Relaxed structures: R-3m Ba3As2O8(0001) on Fd-3m ZnGa2O4(111)

2 cells of Ba3As2O8(0001) on 2 of ZnGa2O4(111), with [1-210] along [1-10]; the film is strained by +2.3% and +2.3% in the plane and −1.2% along its normal. The learned potential PET-MAD placed the film on the substrate, for up to three pairs of terminations. DFT then relaxed up to 6 Å on each side of the interface, with the rest of the substrate held and the rest of the film rigid, and the same atoms of each slab alone.

The interface (12 As, 18 Ba, 32 Ga, 112 O and 16 Zn atoms), relaxed in r2SCAN+rVV10:
190
Lattice="-2.9424 5.0964 0 -8.8272 -5.0964 0 0 0 53.76" pbc="T T F"
Ga -5.886 3.393 7.349
Zn -5.973 -3.449 8.05
Zn -2.861 1.744 8.083
O -2.982 -0.127 8.194
O -7.248 2.604 8.211
O -4.54 2.577 8.202
O -10.18 -2.481 8.412
O -7.443 -2.467 8.368
O -8.798 -0.116 8.37
O -5.845 0.022 8.518
O -0.044 -0.025 8.502
Ga -7.383 -0.867 9.342
Ga -8.789 -3.37 9.361
Ga -10.254 -0.83 9.359
Ga -4.491 -0.826 9.546
Ga -5.906 1.618 9.546
Ga -4.317 4.302 9.574
O -2.935 -1.694 10.393
O -8.808 -1.688 10.499
O -7.503 -4.332 10.638
O -5.855 -1.556 10.675
O -7.217 0.804 10.676
O -4.504 0.796 10.653
O -1.366 0.766 10.677
O -2.961 3.531 10.678
Zn -5.932 -3.425 11.304
Zn -2.898 1.725 11.34
Ga -8.792 -5.076 11.88
Ga -5.921 -0.02 11.907
Zn -8.835 -1.703 12.428
Zn -2.934 -1.694 12.486
O -8.827 -3.553 13.156
O -10.433 -0.772 13.156
O -7.222 -0.772 13.156
O -4.548 -0.772 13.156
O -1.337 -0.772 13.156
O -5.885 1.544 13.156
O -5.885 -3.398 13.266
O -2.942 1.699 13.266
Ga -7.356 -4.247 14.303
Ga -5.885 -1.699 14.303
Ga -7.356 0.849 14.303
Ga -4.414 0.849 14.303
Ga -1.471 0.849 14.303
Ga -2.942 3.398 14.303
O -5.885 0 15.339
O 0 0 15.339
O -7.222 -2.626 15.449
O -4.548 -2.626 15.449
O -8.827 0.155 15.449
O -2.942 0.155 15.449
O -4.279 2.471 15.449
O -1.606 2.471 15.449
Zn -8.827 -1.699 16.105
Zn -2.942 -1.699 16.105
Ga -5.885 -3.398 16.705
Ga -2.942 1.699 16.705
Zn -5.885 0 17.306
Zn 0 0 17.306
O -7.222 -4.169 17.961
O -5.885 -1.854 17.961
O -7.49 0.927 17.961
O -4.279 0.927 17.961
O -1.605 0.927 17.961
O -2.942 3.243 17.961
O -8.827 -1.699 18.071
O -2.942 -1.699 18.071
Ga -7.356 -2.548 19.108
Ga -4.414 -2.548 19.108
Ga -8.827 0 19.108
Ga -2.942 0 19.108
Ga -4.414 2.548 19.108
Ga -1.471 2.548 19.108
O -5.885 -3.398 20.144
O -2.942 1.699 20.144
O -8.827 -3.243 20.254
O -10.164 -0.927 20.254
O -7.49 -0.927 20.254
O -4.279 -0.927 20.254
O -1.605 -0.927 20.254
O -5.885 1.854 20.254
Zn -8.823 -5.094 20.927
Zn -5.888 -0.005 20.905
Ga -8.851 -1.688 21.516
Ga -5.861 3.398 21.506
Zn -8.851 1.663 22.09
Zn -2.914 1.719 22.105
O -10.154 -2.454 22.75
O -7.476 -2.467 22.726
O -8.811 -0.152 22.784
O -2.953 -0.154 22.756
O -7.234 2.582 22.753
O -4.557 2.591 22.755
O -5.881 -0.036 22.919
O -2.939 5.085 22.874
Ga -8.829 -3.425 23.87
Ga -7.396 -0.905 23.883
Ga -4.384 -0.884 23.852
Ga -5.872 1.687 23.865
Ga -1.439 -0.82 23.985
Ga -10.325 -0.862 24.05
O -8.789 -1.719 24.941
O -2.973 -1.711 24.882
O -7.458 -4.269 24.996
O -1.366 0.822 25.006
O -2.986 3.513 25.005
O -5.829 -1.649 25.082
O -7.116 0.711 25.156
O -4.607 0.735 25.183
Zn -2.949 1.71 25.394
Zn -8.781 1.557 25.511
Ga -5.865 -0.275 26.285
Ba -8.811 -3.305 27.09
Ba -5.71 2.634 27.231
O -8.581 1.806 27.605
O -3.031 2.044 27.615
O -7.092 -0.523 27.741
O -4.45 -0.32 27.795
O -9.88 -0.629 27.969
O -1.677 -0.277 28.118
As -8.527 0.265 28.343
As -3.094 0.568 28.433
O -8.553 -3.093 29.769
O -5.906 2.426 29.803
Ba -2.822 3.764 29.865
Ba -5.773 -1.496 29.952
O -8.32 0.433 30.003
O -3.298 0.803 30.072
As -8.681 -3.048 31.444
As -5.797 2.141 31.46
O -10.077 -2.212 31.945
O -5.765 0.507 31.929
O -8.735 -4.653 32.015
O -4.414 2.953 32.041
O -7.299 -2.267 32.063
O -4.253 -2.221 32.118
Ba -8.712 0.379 32.593
Ba -2.828 0.379 32.593
Ba -5.768 -1.332 34.189
Ba -2.825 3.765 34.189
O -7.3 -3.806 34.77
O -8.711 -1.434 34.761
O -2.826 -1.434 34.761
O -7.184 1.294 34.77
O -4.358 1.29 34.77
O -1.299 1.294 34.77
As -8.712 -3.032 35.338
As -5.77 2.065 35.338
O -5.771 -1.313 36.73
O -2.829 3.783 36.73
Ba -8.71 0.375 36.881
Ba -2.825 0.375 36.881
O -8.712 -3.042 37.033
O -5.77 2.055 37.033
As -5.769 -1.319 38.424
As -2.827 3.777 38.424
O -5.768 -2.916 39.005
O -10.242 -0.544 38.991
O -7.182 -0.546 38.992
O -4.357 -0.544 38.991
O -1.298 -0.546 38.992
O -2.825 2.18 39.005
Ba -8.712 -3.019 39.575
Ba -5.77 2.078 39.575
Ba -8.71 0.367 41.171
Ba -2.825 0.367 41.171
O -8.711 -4.831 41.743
O -5.768 0.265 41.743
O -10.242 -2.107 41.752
O -7.184 -2.104 41.752
O -4.358 -2.107 41.752
O -4.242 2.993 41.752
As -5.77 -1.333 42.291
As -2.827 3.763 42.291
O -8.705 0.394 43.684
O -2.821 0.394 43.684
Ba -8.716 -3.025 43.923
Ba -5.773 2.072 43.923
O -5.767 -1.341 43.985
O -2.825 3.755 43.985
As -8.711 0.38 45.38
As -2.826 0.38 45.38
O -7.153 -3.926 45.962
O -8.715 -1.219 45.95
O -2.83 -1.219 45.95
O -7.329 1.17 45.973
O -4.21 1.17 45.962
O -1.445 1.17 45.973
Ba -5.769 -1.313 46.392
Ba -2.826 3.784 46.392

The strained slab of R-3m Ba3As2O8(0001) alone (12 As, 18 Ba and 48 O atoms), relaxed in r2SCAN+rVV10:
78
Lattice="-2.9424 5.0964 0 -8.8272 -5.0964 0 0 0 33.6" pbc="T T F"
Ba -8.713 -3.02 7.298
Ba -5.766 2.081 7.298
O -5.596 -3.132 7.72
O -7.423 -0.563 7.71
O -1.536 -0.552 7.709
O -10.168 -0.265 7.702
O -4.283 -0.266 7.704
O -2.663 1.97 7.721
As -8.711 0.377 8.292
As -2.829 0.381 8.293
O -8.713 -3.042 9.713
O -5.77 2.06 9.713
Ba -5.765 -1.31 9.768
Ba -2.823 3.791 9.769
O -8.719 0.361 9.983
O -2.834 0.364 9.984
As -8.71 -3.021 11.404
As -5.767 2.076 11.404
O -10.106 -2.213 11.932
O -7.314 -2.212 11.93
O -4.222 -2.214 11.933
O -5.766 0.468 11.95
O -4.372 2.886 11.931
O -8.71 -4.628 11.952
Ba -8.71 0.378 12.512
Ba -2.825 0.378 12.512
Ba -5.765 -1.333 14.108
Ba -2.823 3.764 14.108
O -7.297 -3.807 14.689
O -8.708 -1.435 14.68
O -2.823 -1.435 14.68
O -7.181 1.293 14.689
O -4.355 1.29 14.689
O -1.296 1.293 14.689
As -8.709 -3.033 15.258
As -5.767 2.064 15.258
O -5.768 -1.314 16.649
O -2.826 3.782 16.649
Ba -8.707 0.374 16.8
Ba -2.823 0.374 16.8
O -8.709 -3.043 16.952
O -5.767 2.054 16.952
As -5.767 -1.32 18.343
As -2.824 3.776 18.343
O -5.765 -2.917 18.924
O -10.239 -0.545 18.911
O -7.179 -0.547 18.911
O -4.354 -0.545 18.911
O -1.295 -0.547 18.911
O -2.823 2.179 18.924
Ba -8.71 -3.02 19.494
Ba -5.767 2.077 19.494
Ba -8.707 0.366 21.09
Ba -2.822 0.366 21.09
O -8.708 -4.832 21.662
O -10.24 -2.108 21.671
O -7.181 -2.104 21.671
O -4.355 -2.108 21.671
O -5.766 0.264 21.662
O -4.239 2.992 21.671
As -5.767 -1.334 22.211
As -2.825 3.762 22.211
O -8.702 0.393 23.603
O -2.818 0.393 23.603
Ba -8.713 -3.025 23.843
Ba -5.77 2.071 23.843
O -5.764 -1.342 23.904
O -2.822 3.754 23.904
As -8.708 0.379 25.299
As -2.823 0.379 25.299
O -7.15 -3.927 25.882
O -8.712 -1.22 25.869
O -2.827 -1.22 25.869
O -7.327 1.169 25.892
O -4.207 1.169 25.882
O -1.442 1.169 25.892
Ba -5.766 -1.313 26.311
Ba -2.823 3.783 26.311
